Relaxed surfaces of InVO2F4 (P21/m)

Miller indices refer to the conventional cell with roughly a = 7.5 Å, b = 7.6 Å, c = 8.1 Å, beta = 89.1°. A slab's termination, or an adsorbate's site, needn't be the most stable one. Unless it was free, the lattice is the bulk crystal's, which may come from another functional.

A (001) slab (32 F, 8 In, 16 O and 8 V atoms), relaxed in r2SCAN+rVV10 with the first 28 atoms held:
64
Lattice="7.7812 0 0 0 7.6104 0 0 0 31.8348" pbc="T T F"
F 4.768 1.903 11.702
F 5.974 4.355 12.435
F 5.974 7.06 12.435
F 7.513 1.903 12.589
O 0.875 4.194 13.9
O 0.875 7.221 13.9
O 3.521 0.312 13.988
O 3.521 3.493 13.988
F 1.68 1.903 14.921
V 2.156 3.815 14.851
V 2.156 7.601 14.851
F 2.622 5.708 15.101
F 6.131 3.855 15.245
F 6.131 7.561 15.245
F 2.071 0.049 16.59
F 2.071 3.756 16.59
F 5.58 1.903 16.734
F 6.522 5.708 16.914
V 6.046 0.009 16.984
V 6.046 3.796 16.984
O 4.681 4.117 17.847
O 4.681 7.298 17.847
O 7.327 0.389 17.934
O 7.327 3.416 17.934
F 0.689 5.708 19.246
F 2.228 0.55 19.399
F 2.228 3.255 19.399
F 3.434 5.708 20.133
F 5.965 3.884 7.286
F 5.965 7.531 7.286
F 5.488 1.903 8.767
V 5.911 0.008 9.016
V 5.911 3.797 9.016
F 6.362 5.708 8.983
O 4.54 4.088 9.885
O 4.54 7.327 9.885
O 7.216 0.367 9.954
O 7.216 3.439 9.954
F 0.567 5.708 11.3
F 2.087 0.537 11.405
F 2.087 3.268 11.405
In 0.136 0.001 11.933
In 4.032 0.001 11.936
In 0.136 3.805 11.933
In 4.032 3.804 11.936
F 3.299 5.708 12.173
F 4.902 1.903 19.662
In 0.285 -0.001 19.902
In 0.285 3.806 19.902
In 4.17 3.806 19.899
In 4.17 7.609 19.899
F 6.115 4.342 20.43
F 6.115 7.073 20.43
F 7.635 1.903 20.534
O 3.662 0.283 21.949
O 3.662 3.522 21.949
O 0.986 4.172 21.881
O 0.986 7.244 21.881
V 2.291 3.813 22.819
V 2.291 7.602 22.819
F 1.84 1.903 22.851
F 2.714 5.708 23.068
F 2.237 0.079 24.549
F 2.237 3.726 24.549

A (001) slab (48 F, 12 In, 24 O and 12 V atoms), relaxed in r2SCAN+rVV10 with the first 40 atoms held:
96
Lattice="7.7812 0 0 0 7.6104 0 0 0 39.7993" pbc="T T F"
F 1.68 1.903 14.921
F 2.622 5.708 15.101
F 6.131 3.855 15.245
F 6.131 7.561 15.245
F 2.071 0.049 16.59
F 2.071 3.756 16.59
F 5.58 1.903 16.734
F 6.522 5.708 16.914
V 6.046 0.009 16.984
V 6.046 3.796 16.984
O 4.681 4.117 17.847
O 4.681 7.298 17.847
O 7.327 0.389 17.934
O 7.327 3.416 17.934
F 0.689 5.708 19.246
F 2.228 0.55 19.399
F 2.228 3.255 19.399
F 4.908 1.903 19.666
In 0.281 0 19.9
In 4.171 0 19.9
In 0.281 3.805 19.9
In 4.171 3.805 19.9
F 3.434 5.708 20.133
F 6.114 4.355 20.4
F 6.114 7.06 20.4
F 7.653 1.903 20.554
O 1.016 4.194 21.865
O 1.016 7.221 21.865
O 3.661 0.312 21.953
O 3.661 3.493 21.953
V 2.297 3.815 22.816
V 2.297 7.601 22.816
F 1.82 1.903 22.885
F 2.762 5.708 23.065
F 6.272 3.855 23.209
F 6.272 7.561 23.209
F 2.211 0.049 24.555
F 2.211 3.756 24.555
F 5.721 1.903 24.698
F 6.662 5.708 24.879
F 5.964 3.888 7.287
F 5.964 7.527 7.287
F 5.495 1.903 8.765
V 5.916 0.009 9.017
V 5.916 3.797 9.017
F 6.364 5.708 8.988
O 7.225 0.368 9.95
O 7.225 3.437 9.95
O 4.548 4.083 9.892
O 4.548 7.333 9.892
F 0.578 5.708 11.293
F 2.1 0.535 11.402
F 2.1 3.27 11.402
F 4.789 1.903 11.739
In 0.147 0 11.926
In 4.044 0.001 11.944
In 0.147 3.805 11.926
In 4.044 3.804 11.944
F 3.311 5.708 12.177
F 5.987 4.358 12.439
F 5.987 7.057 12.439
F 7.535 1.903 12.586
O 0.88 4.191 13.895
O 0.88 7.225 13.895
O 3.523 0.315 13.991
O 3.523 3.491 13.991
V 2.157 3.814 14.851
V 2.157 7.602 14.851
V 6.185 0.009 24.948
V 6.185 3.796 24.948
O 4.819 4.12 25.809
O 4.819 7.296 25.809
O 7.462 0.386 25.905
O 7.462 3.42 25.905
F 0.807 5.708 27.214
F 2.355 0.553 27.36
F 2.355 3.252 27.36
F 5.031 1.903 27.622
In 0.414 0 27.873
In 0.414 3.805 27.873
In 4.298 3.807 27.856
In 4.298 7.609 27.856
F 3.553 5.708 28.061
F 6.242 4.34 28.397
F 6.242 7.075 28.397
F 7.765 1.903 28.507
O 1.117 4.173 29.85
O 1.117 7.243 29.85
O 3.794 0.277 29.908
O 3.794 3.528 29.908
F 1.978 1.903 30.812
V 2.426 3.814 30.783
V 2.426 7.602 30.783
F 2.847 5.708 31.034
F 2.378 0.083 32.513
F 2.378 3.722 32.513
